Relaxed structures from a DFT study of the Ni vacancy on Si-terminated MnP-type NiSi(101)

They can include metastable forms and reference structures, such as a clean host or a free molecule. Learned potentials proposed many of the starting structures, and made any amorphous part.

A slab (Ni39Si40), relaxed in r2SCAN with the first 32 atoms held:
79
Lattice="6.6881 -7.5596 0 6.6881 7.5596 0 0 0 23" pbc="T T F"
Ni 5.852 -5.679 6.5
Ni 2.508 1.881 6.5
Ni 5.852 1.881 6.5
Ni 9.196 1.881 6.5
Ni 4.18 -1.952 6.558
Ni 7.524 -1.952 6.558
Ni 10.868 -1.952 6.558
Ni 7.524 5.608 6.558
Si 2.508 -0.373 6.713
Si 5.852 -0.373 6.713
Si 9.196 -0.373 6.713
Si 12.54 -0.373 6.713
Si 5.852 -3.469 7.341
Si 9.196 -3.469 7.341
Si 5.852 4.091 7.341
Si 9.196 4.091 7.341
Si 7.524 -5.388 8.06
Si 4.18 2.171 8.06
Si 7.524 2.171 8.06
Si 10.868 2.171 8.06
Si 0.836 -0.925 8.687
Si 4.18 -0.925 8.687
Si 7.524 -0.925 8.687
Si 10.868 -0.925 8.687
Ni 2.508 0.655 8.843
Ni 5.852 0.655 8.843
Ni 9.196 0.655 8.843
Ni 12.54 0.655 8.843
Ni 4.18 -3.178 8.901
Ni 7.524 -3.178 8.901
Ni 4.18 4.381 8.901
Ni 7.524 4.381 8.901
Ni 2.508 -1.572 10.231
Ni 7.518 -5.427 10.303
Ni 5.843 -1.582 10.261
Ni 9.196 -1.566 10.285
Ni 4.187 2.132 10.304
Ni 7.55 2.121 10.338
Ni 10.843 2.121 10.338
Ni 5.862 5.978 10.261
Si 5.809 -3.855 10.464
Si 9.196 -3.821 10.451
Si 5.895 3.704 10.463
Si 9.197 3.735 10.524
Si 2.508 0.612 11.075
Si 5.861 0.63 11.135
Si 9.197 0.625 11.138
Si 12.531 0.63 11.135
Si 4.157 -1.273 11.821
Si 7.493 -1.304 11.832
Si 10.901 -1.305 11.831
Si 7.547 6.288 11.82
Si 7.532 -4.385 12.338
Si 4.172 3.175 12.338
Si 4.09 -4.422 12.547
Ni 5.799 -2.826 12.517
Si 7.614 3.136 12.546
Ni 5.907 4.733 12.516
Ni 2.507 -2.798 12.585
Ni 9.196 -2.756 12.649
Ni 0.895 0.94 12.651
Ni 4.121 0.94 12.65
Ni 7.556 0.869 12.732
Ni 10.838 0.869 12.732
Ni 5.921 -4.953 13.886
Ni 2.509 2.53 13.941
Ni 5.782 2.606 13.886
Ni 4.355 -1.185 14.033
Si 9.197 -0.479 13.977
Ni 7.35 6.374 14.033
Ni 7.167 -1.347 14.069
Ni 11.226 -1.348 14.067
Si 2.509 0.143 14.208
Si 5.82 0.449 14.25
Si 12.573 0.448 14.254
Si 7.706 -3.474 14.673
Si 4 4.085 14.672
Si 5.306 -2.999 14.852
Si 6.4 4.561 14.852

A slab (Ni39Si40), relaxed in r2SCAN with the first 32 atoms held:
79
Lattice="6.6881 -7.5596 0 6.6881 7.5596 0 0 0 23" pbc="T T F"
Ni 5.852 -5.679 6.5
Ni 2.508 1.881 6.5
Ni 5.852 1.881 6.5
Ni 9.196 1.881 6.5
Ni 4.18 -1.952 6.558
Ni 7.524 -1.952 6.558
Ni 10.868 -1.952 6.558
Ni 7.524 5.608 6.558
Si 2.508 -0.373 6.713
Si 5.852 -0.373 6.713
Si 9.196 -0.373 6.713
Si 12.54 -0.373 6.713
Si 5.852 -3.469 7.341
Si 9.196 -3.469 7.341
Si 5.852 4.091 7.341
Si 9.196 4.091 7.341
Si 7.524 -5.388 8.06
Si 4.18 2.171 8.06
Si 7.524 2.171 8.06
Si 10.868 2.171 8.06
Si 0.836 -0.925 8.687
Si 4.18 -0.925 8.687
Si 7.524 -0.925 8.687
Si 10.868 -0.925 8.687
Ni 2.508 0.655 8.843
Ni 5.852 0.655 8.843
Ni 9.196 0.655 8.843
Ni 12.54 0.655 8.843
Ni 4.18 -3.178 8.901
Ni 7.524 -3.178 8.901
Ni 4.18 4.381 8.901
Ni 7.524 4.381 8.901
Ni 7.529 -5.4 10.333
Ni 2.469 -1.556 10.263
Ni 5.926 -1.568 10.277
Ni 9.148 -1.555 10.32
Ni 4.179 2.101 10.282
Ni 7.558 2.141 10.327
Ni 10.846 2.121 10.283
Ni 5.853 5.989 10.27
Si 5.863 -3.839 10.445
Si 5.888 3.706 10.433
Si 9.181 -3.814 10.48
Si 9.174 3.754 10.476
Si 2.478 0.648 11.124
Si 5.911 0.612 11.107
Si 12.561 0.634 11.1
Si 9.18 0.629 11.183
Si 4.177 -1.259 11.744
Si 10.872 -1.24 11.868
Si 7.512 6.279 11.87
Si 7.515 -1.315 12.128
Si 4.162 -4.423 12.291
Si 4.228 3.109 12.266
Ni 5.767 -2.8 12.504
Ni 5.88 4.698 12.511
Si 7.531 -4.297 12.559
Ni 2.577 -2.764 12.627
Ni 9.331 -2.814 12.614
Ni 4.215 0.862 12.613
Ni 10.933 0.909 12.628
Si 7.608 3.191 12.566
Ni 7.494 -6.559 12.7
Ni 7.495 0.96 12.688
Ni 2.66 2.412 13.779
Ni 5.703 -4.86 13.927
Ni 9.42 2.507 13.941
Ni 4.271 -1.227 13.972
Ni 5.595 2.497 13.966
Ni 11.303 -1.362 14.053
Si 2.465 0.096 14.068
Ni 7.252 6.397 14.07
Si 6.012 0.169 14.235
Si 12.474 0.523 14.288
Si 3.897 4.14 14.542
Si 4.031 -3.34 14.565
Si 6.306 -2.368 14.76
Si 6.34 4.49 14.815
Si 7.561 1.94 14.987

A slab (Ni39Si40), relaxed in r2SCAN with the first 32 atoms held:
79
Lattice="6.6881 -7.5596 0 6.6881 7.5596 0 0 0 23" pbc="T T F"
Ni 5.852 -5.679 6.5
Ni 2.508 1.881 6.5
Ni 5.852 1.881 6.5
Ni 9.196 1.881 6.5
Ni 4.18 -1.952 6.558
Ni 7.524 -1.952 6.558
Ni 10.868 -1.952 6.558
Ni 7.524 5.608 6.558
Si 2.508 -0.373 6.713
Si 5.852 -0.373 6.713
Si 9.196 -0.373 6.713
Si 12.54 -0.373 6.713
Si 5.852 -3.469 7.341
Si 9.196 -3.469 7.341
Si 5.852 4.091 7.341
Si 9.196 4.091 7.341
Si 7.524 -5.388 8.06
Si 4.18 2.171 8.06
Si 7.524 2.171 8.06
Si 10.868 2.171 8.06
Si 0.836 -0.925 8.687
Si 4.18 -0.925 8.687
Si 7.524 -0.925 8.687
Si 10.868 -0.925 8.687
Ni 2.508 0.655 8.843
Ni 5.852 0.655 8.843
Ni 9.196 0.655 8.843
Ni 12.54 0.655 8.843
Ni 4.18 -3.178 8.901
Ni 7.524 -3.178 8.901
Ni 4.18 4.381 8.901
Ni 7.524 4.381 8.901
Ni 7.549 -5.431 10.304
Ni 2.498 -1.582 10.254
Ni 5.851 -1.593 10.261
Ni 9.215 -1.561 10.288
Ni 4.172 2.128 10.299
Ni 7.541 2.121 10.316
Ni 10.85 2.143 10.332
Ni 5.828 5.986 10.28
Si 5.837 -3.858 10.458
Si 9.202 -3.808 10.457
Si 5.874 3.717 10.464
Si 9.201 3.737 10.524
Si 2.521 0.598 11.097
Si 5.827 0.592 11.097
Si 12.565 0.64 11.107
Si 9.214 0.64 11.183
Si 4.149 -1.328 11.844
Si 7.516 6.292 11.824
Si 7.537 -1.278 11.854
Si 10.867 -1.249 11.881
Si 4.171 3.153 12.334
Si 7.561 -4.411 12.361
Si 7.57 3.075 12.418
Si 4.15 -4.364 12.531
Ni 5.855 -2.824 12.508
Ni 4.167 0.907 12.65
Ni 7.459 0.872 12.643
Ni 5.901 4.72 12.569
Ni 9.201 -2.785 12.655
Ni 0.882 0.914 12.66
Ni 10.971 0.947 12.659
Ni 9.112 4.729 12.667
Ni 5.958 -4.964 13.888
Ni 2.556 2.476 13.918
Ni 5.71 2.63 13.942
Ni 11.114 -1.302 14.037
Ni 7.433 6.343 14.048
Ni 7.186 -1.34 14.056
Ni 4.384 -1.212 14.053
Si 2.55 0.137 14.19
Si 12.555 0.388 14.245
Si 5.833 0.451 14.365
Si 4.049 4.146 14.612
Si 7.367 4.197 14.558
Si 7.888 -3.416 14.666
Si 7.883 1.789 14.78
Si 5.495 -2.97 14.858

A slab (Ni39Si40), relaxed in r2SCAN with the first 32 atoms held:
79
Lattice="6.6881 -7.5596 0 6.6881 7.5596 0 0 0 23" pbc="T T F"
Ni 5.852 -5.679 6.5
Ni 2.508 1.881 6.5
Ni 5.852 1.881 6.5
Ni 9.196 1.881 6.5
Ni 4.18 -1.952 6.558
Ni 7.524 -1.952 6.558
Ni 10.868 -1.952 6.558
Ni 7.524 5.608 6.558
Si 2.508 -0.373 6.713
Si 5.852 -0.373 6.713
Si 9.196 -0.373 6.713
Si 12.54 -0.373 6.713
Si 5.852 -3.469 7.341
Si 9.196 -3.469 7.341
Si 5.852 4.091 7.341
Si 9.196 4.091 7.341
Si 7.524 -5.388 8.06
Si 4.18 2.171 8.06
Si 7.524 2.171 8.06
Si 10.868 2.171 8.06
Si 0.836 -0.925 8.687
Si 4.18 -0.925 8.687
Si 7.524 -0.925 8.687
Si 10.868 -0.925 8.687
Ni 2.508 0.655 8.843
Ni 5.852 0.655 8.843
Ni 9.196 0.655 8.843
Ni 12.54 0.655 8.843
Ni 4.18 -3.178 8.901
Ni 7.524 -3.178 8.901
Ni 4.18 4.381 8.901
Ni 7.524 4.381 8.901
Ni 7.525 -5.426 10.306
Ni 2.499 -1.571 10.271
Ni 5.93 -1.559 10.321
Ni 9.128 -1.562 10.313
Ni 4.173 2.116 10.293
Ni 7.542 2.126 10.313
Ni 10.859 2.125 10.294
Ni 5.845 5.981 10.282
Si 5.867 3.719 10.446
Si 5.846 -3.823 10.451
Si 9.196 -3.814 10.456
Si 9.197 3.743 10.45
Si 2.491 0.618 11.112
Si 5.881 0.626 11.133
Si 12.538 0.617 11.103
Si 9.197 0.614 11.171
Si 4.186 -1.264 11.806
Si 10.846 -1.267 11.845
Si 7.52 6.278 11.858
Si 7.528 -1.295 12.18
Si 4.156 -4.441 12.341
Si 4.19 3.129 12.311
Si 7.521 -4.411 12.352
Si 7.594 3.145 12.38
Ni 2.531 -2.782 12.633
Ni 5.785 -2.81 12.573
Ni 9.259 -2.81 12.62
Ni 4.162 0.923 12.648
Ni 10.924 0.911 12.649
Ni 5.891 4.714 12.572
Ni 7.504 -6.625 12.674
Ni 7.527 0.944 12.685
Ni 5.838 -4.947 13.895
Ni 2.513 2.543 13.869
Ni 5.794 2.57 13.89
Ni 11.092 -1.303 14.009
Ni 4.189 -1.198 14.013
Ni 9.292 2.666 13.992
Ni 7.426 6.323 14.075
Si 2.467 0.238 14.185
Si 5.885 0.238 14.187
Si 12.529 0.374 14.248
Si 7.521 -3.083 14.352
Si 4.255 -3.342 14.548
Si 4.152 4.118 14.534
Si 7.426 4.124 14.632
Si 7.633 1.58 15.04

A slab (Ni39Si40), relaxed in r2SCAN with the first 32 atoms held:
79
Lattice="6.6881 -7.5596 0 6.6881 7.5596 0 0 0 23" pbc="T T F"
Ni 5.852 -5.679 6.5
Ni 2.508 1.881 6.5
Ni 5.852 1.881 6.5
Ni 9.196 1.881 6.5
Ni 4.18 -1.952 6.558
Ni 7.524 -1.952 6.558
Ni 10.868 -1.952 6.558
Ni 7.524 5.608 6.558
Si 2.508 -0.373 6.713
Si 5.852 -0.373 6.713
Si 9.196 -0.373 6.713
Si 12.54 -0.373 6.713
Si 5.852 -3.469 7.341
Si 9.196 -3.469 7.341
Si 5.852 4.091 7.341
Si 9.196 4.091 7.341
Si 7.524 -5.388 8.06
Si 4.18 2.171 8.06
Si 7.524 2.171 8.06
Si 10.868 2.171 8.06
Si 0.836 -0.925 8.687
Si 4.18 -0.925 8.687
Si 7.524 -0.925 8.687
Si 10.868 -0.925 8.687
Ni 2.508 0.655 8.843
Ni 5.852 0.655 8.843
Ni 9.196 0.655 8.843
Ni 12.54 0.655 8.843
Ni 4.18 -3.178 8.901
Ni 7.524 -3.178 8.901
Ni 4.18 4.381 8.901
Ni 7.524 4.381 8.901
Ni 5.832 5.969 10.246
Ni 7.525 -5.43 10.298
Ni 2.518 -1.582 10.259
Ni 5.856 -1.566 10.289
Ni 9.206 -1.581 10.261
Ni 4.201 2.133 10.338
Ni 7.499 2.126 10.332
Ni 10.87 2.141 10.302
Si 5.849 -3.816 10.449
Si 9.238 -3.846 10.485
Si 5.847 3.728 10.526
Si 9.163 3.697 10.455
Si 2.519 0.64 11.142
Si 5.844 0.634 11.131
Si 9.199 0.639 11.143
Si 12.522 0.588 11.072
Si 4.163 -1.289 11.836
Si 7.558 -1.274 11.82
Si 10.857 -1.302 11.848
Si 7.514 6.281 11.782
Si 7.492 -4.414 12.323
Si 4.225 -4.398 12.364
Si 7.443 3.145 12.53
Ni 9.17 4.719 12.489
Ni 7.444 -6.651 12.632
Ni 9.173 -2.847 12.565
Si 4.242 3.176 12.556
Ni 5.858 4.779 12.64
Ni 5.858 -2.762 12.671
Ni 4.224 0.887 12.737
Ni 7.48 0.897 12.702
Ni 10.944 0.937 12.665
Ni 2.43 2.565 13.818
Ni 9.264 2.571 13.854
Ni 5.943 -5.011 13.979
Ni 7.785 -1.294 14.029
Ni 10.712 -1.296 14.046
Si 5.785 -0.437 14.023
Ni 7.749 6.317 14.007
Ni 3.78 -1.388 14.073
Si 2.494 0.446 14.231
Si 9.236 0.378 14.169
Si 12.551 0.199 14.26
Si 7.627 -3.427 14.578
Si 4.443 -3.5 14.716
Si 8.719 4.516 14.806
Si 5.888 5.37 14.92

A slab (Ni39Si40), relaxed in r2SCAN with the first 32 atoms held:
79
Lattice="6.6881 -7.5596 0 6.6881 7.5596 0 0 0 23" pbc="T T F"
Ni 5.852 -5.679 6.5
Ni 2.508 1.881 6.5
Ni 5.852 1.881 6.5
Ni 9.196 1.881 6.5
Ni 4.18 -1.952 6.558
Ni 7.524 -1.952 6.558
Ni 10.868 -1.952 6.558
Ni 7.524 5.608 6.558
Si 2.508 -0.373 6.713
Si 5.852 -0.373 6.713
Si 9.196 -0.373 6.713
Si 12.54 -0.373 6.713
Si 5.852 -3.469 7.341
Si 9.196 -3.469 7.341
Si 5.852 4.091 7.341
Si 9.196 4.091 7.341
Si 7.524 -5.388 8.06
Si 4.18 2.171 8.06
Si 7.524 2.171 8.06
Si 10.868 2.171 8.06
Si 0.836 -0.925 8.687
Si 4.18 -0.925 8.687
Si 7.524 -0.925 8.687
Si 10.868 -0.925 8.687
Ni 2.508 0.655 8.843
Ni 5.852 0.655 8.843
Ni 9.196 0.655 8.843
Ni 12.54 0.655 8.843
Ni 4.18 -3.178 8.901
Ni 7.524 -3.178 8.901
Ni 4.18 4.381 8.901
Ni 7.524 4.381 8.901
Ni 2.488 -1.59 10.246
Ni 7.525 -5.418 10.302
Ni 5.862 -1.582 10.259
Ni 9.2 -1.566 10.289
Ni 4.181 2.13 10.298
Ni 7.545 2.134 10.338
Ni 10.843 2.126 10.332
Ni 5.862 5.979 10.261
Si 9.193 -3.816 10.449
Si 5.819 -3.862 10.455
Si 5.894 3.714 10.485
Si 9.191 3.728 10.526
Si 2.49 0.589 11.072
Si 5.863 0.64 11.142
Si 9.188 0.634 11.131
Si 12.543 0.639 11.143
Si 4.17 -1.278 11.783
Si 7.508 -1.289 11.836
Si 10.902 -1.274 11.819
Si 7.513 6.258 11.848
Si 4.147 3.146 12.323
Si 7.57 -4.397 12.364
Si 4.099 -4.414 12.53
Ni 5.826 -2.84 12.488
Ni 2.513 -2.781 12.64
Ni 4.099 0.909 12.632
Si 7.586 3.176 12.556
Ni 5.829 4.713 12.565
Ni 9.202 -2.762 12.671
Ni 0.911 0.938 12.664
Ni 7.568 0.887 12.737
Ni 10.824 0.898 12.702
Ni 5.774 2.565 13.817
Ni 5.921 -4.988 13.854
Ni 11.129 -1.294 14.028
Ni 4.404 -1.243 14.008
Si 9.128 -0.435 14.022
Ni 2.599 2.548 13.98
Ni 7.368 6.264 14.046
Ni 7.124 -1.388 14.073
Si 5.837 0.446 14.231
Si 12.579 0.379 14.169
Si 2.518 0.2 14.261
Si 4.282 4.133 14.578
Si 7.787 -3.5 14.716
Si 5.377 -3.043 14.806
Si 2.542 -2.19 14.919

A slab (Ni39Si40), relaxed in r2SCAN with the first 32 atoms held:
79
Lattice="6.6881 -7.5596 0 6.6881 7.5596 0 0 0 23" pbc="T T F"
Ni 5.852 -5.679 6.5
Ni 2.508 1.881 6.5
Ni 5.852 1.881 6.5
Ni 9.196 1.881 6.5
Ni 4.18 -1.952 6.558
Ni 7.524 -1.952 6.558
Ni 10.868 -1.952 6.558
Ni 7.524 5.608 6.558
Si 2.508 -0.373 6.713
Si 5.852 -0.373 6.713
Si 9.196 -0.373 6.713
Si 12.54 -0.373 6.713
Si 5.852 -3.469 7.341
Si 9.196 -3.469 7.341
Si 5.852 4.091 7.341
Si 9.196 4.091 7.341
Si 7.524 -5.388 8.06
Si 4.18 2.171 8.06
Si 7.524 2.171 8.06
Si 10.868 2.171 8.06
Si 0.836 -0.925 8.687
Si 4.18 -0.925 8.687
Si 7.524 -0.925 8.687
Si 10.868 -0.925 8.687
Ni 2.508 0.655 8.843
Ni 5.852 0.655 8.843
Ni 9.196 0.655 8.843
Ni 12.54 0.655 8.843
Ni 4.18 -3.178 8.901
Ni 7.524 -3.178 8.901
Ni 4.18 4.381 8.901
Ni 7.524 4.381 8.901
Ni 7.53 -5.401 10.341
Ni 2.463 -1.555 10.273
Ni 5.919 -1.577 10.283
Ni 9.155 -1.575 10.298
Ni 4.185 2.098 10.285
Ni 7.545 2.121 10.306
Ni 10.848 2.134 10.291
Ni 5.858 5.997 10.283
Si 5.875 3.722 10.431
Si 5.866 -3.841 10.461
Si 9.187 -3.827 10.489
Si 9.181 3.754 10.45
Si 2.486 0.65 11.127
Si 5.917 0.589 11.117
Si 12.542 0.656 11.116
Si 9.187 0.603 11.151
Si 4.165 -1.283 11.76
Si 10.866 -1.233 11.837
Si 7.496 6.317 11.874
Si 7.543 -1.347 12.124
Si 4.122 -4.409 12.323
Si 4.255 3.084 12.283
Si 7.575 3.13 12.384
Ni 5.774 -2.814 12.515
Si 7.566 -4.294 12.581
Ni 2.485 -2.76 12.637
Ni 9.365 -2.83 12.617
Ni 4.228 0.861 12.627
Ni 10.884 0.934 12.634
Ni 5.89 4.694 12.567
Ni 7.5 -6.562 12.71
Ni 7.541 0.925 12.691
Ni 2.69 2.43 13.812
Ni 5.724 -4.907 13.898
Ni 5.747 2.523 13.94
Ni 11.155 -1.303 13.995
Ni 4.266 -1.235 13.976
Ni 9.269 2.669 13.988
Si 2.472 0.112 14.095
Ni 7.305 6.344 14.078
Si 5.963 0.187 14.207
Si 12.48 0.45 14.254
Si 4.124 4.133 14.486
Si 4.124 -3.353 14.585
Si 7.334 4.148 14.622
Si 6.352 -2.323 14.752
Si 7.636 1.623 15.067

A slab (Ni39Si40), relaxed in r2SCAN with the first 32 atoms held:
79
Lattice="6.6881 -7.5596 0 6.6881 7.5596 0 0 0 23" pbc="T T F"
Ni 5.852 -5.679 6.5
Ni 2.508 1.881 6.5
Ni 5.852 1.881 6.5
Ni 9.196 1.881 6.5
Ni 4.18 -1.952 6.558
Ni 7.524 -1.952 6.558
Ni 10.868 -1.952 6.558
Ni 7.524 5.608 6.558
Si 2.508 -0.373 6.713
Si 5.852 -0.373 6.713
Si 9.196 -0.373 6.713
Si 12.54 -0.373 6.713
Si 5.852 -3.469 7.341
Si 9.196 -3.469 7.341
Si 5.852 4.091 7.341
Si 9.196 4.091 7.341
Si 7.524 -5.388 8.06
Si 4.18 2.171 8.06
Si 7.524 2.171 8.06
Si 10.868 2.171 8.06
Si 0.836 -0.925 8.687
Si 4.18 -0.925 8.687
Si 7.524 -0.925 8.687
Si 10.868 -0.925 8.687
Ni 2.508 0.655 8.843
Ni 5.852 0.655 8.843
Ni 9.196 0.655 8.843
Ni 12.54 0.655 8.843
Ni 4.18 -3.178 8.901
Ni 7.524 -3.178 8.901
Ni 4.18 4.381 8.901
Ni 7.524 4.381 8.901
Ni 7.531 -5.423 10.302
Ni 2.498 -1.6 10.268
Ni 5.867 -1.575 10.281
Ni 9.188 -1.559 10.269
Ni 4.162 2.118 10.297
Ni 10.885 2.132 10.318
Ni 7.527 2.155 10.336
Ni 5.842 5.975 10.28
Si 5.86 -3.818 10.481
Si 9.192 -3.811 10.454
Si 5.865 3.724 10.493
Si 9.191 3.71 10.501
Si 2.474 0.583 11.092
Si 5.826 0.629 11.105
Si 12.587 0.602 11.098
Si 9.222 0.658 11.161
Si 4.18 -1.285 11.823
Si 10.841 -1.248 11.839
Si 7.551 -1.247 11.863
Si 7.513 6.216 11.875
Si 4.113 3.107 12.328
Si 4.235 -4.437 12.394
Si 7.538 -4.408 12.371
Ni 2.561 -2.861 12.61
Ni 5.874 -2.775 12.636
Ni 9.212 -2.787 12.626
Ni 4.101 0.887 12.641
Ni 7.489 0.946 12.585
Ni 10.998 0.904 12.65
Si 7.49 3.197 12.57
Ni 5.75 4.715 12.618
Ni 0.855 0.916 12.672
Ni 5.918 -4.991 13.941
Ni 5.674 2.47 13.912
Ni 10.934 -1.281 14.019
Ni 4.08 -1.23 14.034
Ni 7.684 -1.063 14.05
Ni 2.487 2.585 13.95
Ni 7.7 6.246 14.084
Si 12.608 0.21 14.193
Si 5.808 0.202 14.265
Si 2.49 0.348 14.326
Si 4.167 4.124 14.548
Si 4.419 -3.375 14.625
Si 7.652 -3.256 14.567
Si 7.725 1.716 14.75
Si 8.644 4.201 14.771

A slab (Ni39Si40), relaxed in r2SCAN with the first 32 atoms held:
79
Lattice="6.6881 -7.5596 0 6.6881 7.5596 0 0 0 23" pbc="T T F"
Ni 5.852 -5.679 6.5
Ni 2.508 1.881 6.5
Ni 5.852 1.881 6.5
Ni 9.196 1.881 6.5
Ni 4.18 -1.952 6.558
Ni 7.524 -1.952 6.558
Ni 10.868 -1.952 6.558
Ni 7.524 5.608 6.558
Si 2.508 -0.373 6.713
Si 5.852 -0.373 6.713
Si 9.196 -0.373 6.713
Si 12.54 -0.373 6.713
Si 5.852 -3.469 7.341
Si 9.196 -3.469 7.341
Si 5.852 4.091 7.341
Si 9.196 4.091 7.341
Si 7.524 -5.388 8.06
Si 4.18 2.171 8.06
Si 7.524 2.171 8.06
Si 10.868 2.171 8.06
Si 0.836 -0.925 8.687
Si 4.18 -0.925 8.687
Si 7.524 -0.925 8.687
Si 10.868 -0.925 8.687
Ni 2.508 0.655 8.843
Ni 5.852 0.655 8.843
Ni 9.196 0.655 8.843
Ni 12.54 0.655 8.843
Ni 4.18 -3.178 8.901
Ni 7.524 -3.178 8.901
Ni 4.18 4.381 8.901
Ni 7.524 4.381 8.901
Ni 7.524 -5.405 10.346
Ni 2.482 -1.578 10.282
Ni 5.839 -1.593 10.271
Ni 9.209 -1.592 10.271
Ni 4.176 2.127 10.3
Ni 7.524 2.103 10.305
Ni 10.873 2.128 10.301
Ni 5.879 5.982 10.281
Si 5.872 -3.831 10.501
Si 9.177 -3.832 10.5
Si 5.87 3.724 10.452
Si 9.178 3.725 10.453
Si 2.49 0.632 11.12
Si 5.867 0.599 11.112
Si 9.181 0.6 11.112
Si 12.558 0.633 11.12
Si 4.154 -1.287 11.825
Si 7.524 -1.335 11.8
Si 10.895 -1.286 11.825
Si 7.524 6.306 11.871
Si 4.118 -4.433 12.335
Si 4.242 3.125 12.334
Si 7.524 3.067 12.378
Si 7.526 -4.349 12.585
Ni 5.799 -2.808 12.647
Ni 9.256 -2.81 12.646
Ni 4.201 0.895 12.619
Ni 10.846 0.897 12.62
Ni 5.889 4.722 12.623
Ni 9.158 4.723 12.626
Ni 7.525 -6.595 12.706
Ni 7.524 0.833 12.717
Ni 5.698 -5.043 13.838
Ni 2.664 2.512 13.838
Ni 4.11 -1.246 14.023
Ni 10.95 -1.246 14.023
Ni 5.84 2.558 13.955
Ni 9.206 2.552 13.955
Ni 7.517 6.318 14.069
Si 7.51 -1.311 14.181
Si 2.5 0.278 14.234
Si 12.548 0.29 14.237
Si 5.708 0.332 14.322
Si 9.334 0.317 14.317
Si 4.148 -3.417 14.561
Si 4.209 4.144 14.559
Si 7.524 4.113 14.602

A slab (Ni39Si40), relaxed in r2SCAN with the first 32 atoms held:
79
Lattice="6.6881 -7.5596 0 6.6881 7.5596 0 0 0 23" pbc="T T F"
Ni 5.852 -5.679 6.5
Ni 2.508 1.881 6.5
Ni 5.852 1.881 6.5
Ni 9.196 1.881 6.5
Ni 4.18 -1.952 6.558
Ni 7.524 -1.952 6.558
Ni 10.868 -1.952 6.558
Ni 7.524 5.608 6.558
Si 2.508 -0.373 6.713
Si 5.852 -0.373 6.713
Si 9.196 -0.373 6.713
Si 12.54 -0.373 6.713
Si 5.852 -3.469 7.341
Si 9.196 -3.469 7.341
Si 5.852 4.091 7.341
Si 9.196 4.091 7.341
Si 7.524 -5.388 8.06
Si 4.18 2.171 8.06
Si 7.524 2.171 8.06
Si 10.868 2.171 8.06
Si 0.836 -0.925 8.687
Si 4.18 -0.925 8.687
Si 7.524 -0.925 8.687
Si 10.868 -0.925 8.687
Ni 2.508 0.655 8.843
Ni 5.852 0.655 8.843
Ni 9.196 0.655 8.843
Ni 12.54 0.655 8.843
Ni 4.18 -3.178 8.901
Ni 7.524 -3.178 8.901
Ni 4.18 4.381 8.901
Ni 7.524 4.381 8.901
Ni 7.51 -5.44 10.313
Ni 5.835 -1.563 10.279
Ni 9.206 -1.598 10.255
Ni 2.448 -1.541 10.326
Ni 4.189 2.139 10.343
Ni 7.529 2.118 10.285
Ni 10.872 2.133 10.293
Ni 5.915 5.988 10.31
Si 9.202 3.75 10.433
Si 9.207 -3.858 10.465
Si 5.853 -3.817 10.455
Si 5.838 3.731 10.478
Si 5.884 0.639 11.121
Si 9.209 0.586 11.058
Si 12.516 0.608 11.131
Si 2.488 0.653 11.173
Si 7.526 -1.288 11.823
Si 10.894 -1.33 11.847
Si 4.167 -1.248 11.842
Si 7.527 6.299 12.116
Si 4.175 -4.397 12.335
Si 7.593 3.116 12.298
Si 7.476 -4.426 12.362
Ni 9.173 -2.819 12.532
Ni 2.527 -2.794 12.596
Ni 5.857 -2.787 12.628
Ni 10.784 0.948 12.627
Si 4.201 3.19 12.562
Ni 5.907 4.726 12.61
Ni 7.636 0.89 12.652
Ni 4.238 0.956 12.686
Ni 7.438 -6.653 12.761
Ni 6.038 2.456 13.796
Ni 5.743 -5.019 13.933
Ni 2.396 2.542 13.883
Ni 9.2 2.649 13.937
Ni 7.781 -1.276 14.047
Ni 4.167 -1.211 14.034
Ni 10.613 -1.192 14.045
Si 5.97 0.14 14.15
Si 12.388 0.205 14.124
Si 2.497 0.252 14.093
Si 9.185 0.473 14.403
Si 7.501 4.297 14.384
Si 4.144 -3.366 14.602
Si 7.222 -3.43 14.645
Si 9.604 -3.011 14.856

A slab (Ni39Si40), relaxed in r2SCAN with the first 32 atoms held:
79
Lattice="6.6881 -7.5596 0 6.6881 7.5596 0 0 0 23" pbc="T T F"
Ni 5.852 -5.679 6.5
Ni 2.508 1.881 6.5
Ni 5.852 1.881 6.5
Ni 9.196 1.881 6.5
Ni 4.18 -1.952 6.558
Ni 7.524 -1.952 6.558
Ni 10.868 -1.952 6.558
Ni 7.524 5.608 6.558
Si 2.508 -0.373 6.713
Si 5.852 -0.373 6.713
Si 9.196 -0.373 6.713
Si 12.54 -0.373 6.713
Si 5.852 -3.469 7.341
Si 9.196 -3.469 7.341
Si 5.852 4.091 7.341
Si 9.196 4.091 7.341
Si 7.524 -5.388 8.06
Si 4.18 2.171 8.06
Si 7.524 2.171 8.06
Si 10.868 2.171 8.06
Si 0.836 -0.925 8.687
Si 4.18 -0.925 8.687
Si 7.524 -0.925 8.687
Si 10.868 -0.925 8.687
Ni 2.508 0.655 8.843
Ni 5.852 0.655 8.843
Ni 9.196 0.655 8.843
Ni 12.54 0.655 8.843
Ni 4.18 -3.178 8.901
Ni 7.524 -3.178 8.901
Ni 4.18 4.381 8.901
Ni 7.524 4.381 8.901
Ni 5.833 -1.596 10.248
Ni 7.523 -5.413 10.338
Ni 2.496 -1.569 10.279
Ni 9.25 -1.57 10.294
Ni 4.198 2.134 10.284
Ni 7.531 2.117 10.313
Ni 10.855 2.117 10.308
Ni 5.833 6.011 10.314
Si 5.885 3.748 10.445
Si 5.862 -3.84 10.487
Si 9.176 -3.837 10.456
Si 9.182 3.737 10.457
Si 2.524 0.647 11.106
Si 5.871 0.593 11.076
Si 9.144 0.591 11.145
Si 12.556 0.654 11.149
Si 4.17 -1.265 11.824
Si 7.506 -1.348 11.796
Si 7.543 6.323 11.85
Si 10.9 -1.286 12.069
Si 4.124 -4.429 12.327
Si 4.25 3.169 12.287
Si 7.523 3.088 12.396
Ni 9.223 -2.838 12.532
Si 7.521 -4.36 12.578
Ni 2.507 -2.809 12.643
Ni 5.804 -2.806 12.636
Ni 4.25 0.941 12.604
Ni 5.924 4.782 12.608
Ni 10.805 0.893 12.663
Ni 0.908 0.973 12.703
Ni 7.424 0.853 12.751
Ni 5.696 -5.095 13.804
Ni 2.714 2.555 13.819
Ni 9.203 2.534 13.946
Ni 4.348 -1.223 14.04
Si 12.507 0.157 14.014
Ni 5.752 2.763 14.001
Ni 7.582 6.349 14.049
Si 6.958 -1.288 14.163
Si 9.226 0.239 14.21
Si 2.622 0.256 14.191
Si 4.195 4.539 14.316
Si 5.587 0.636 14.503
Si 4.175 -3.423 14.553
Si 7.58 4.167 14.61
Ni 9.036 -1.835 14.796
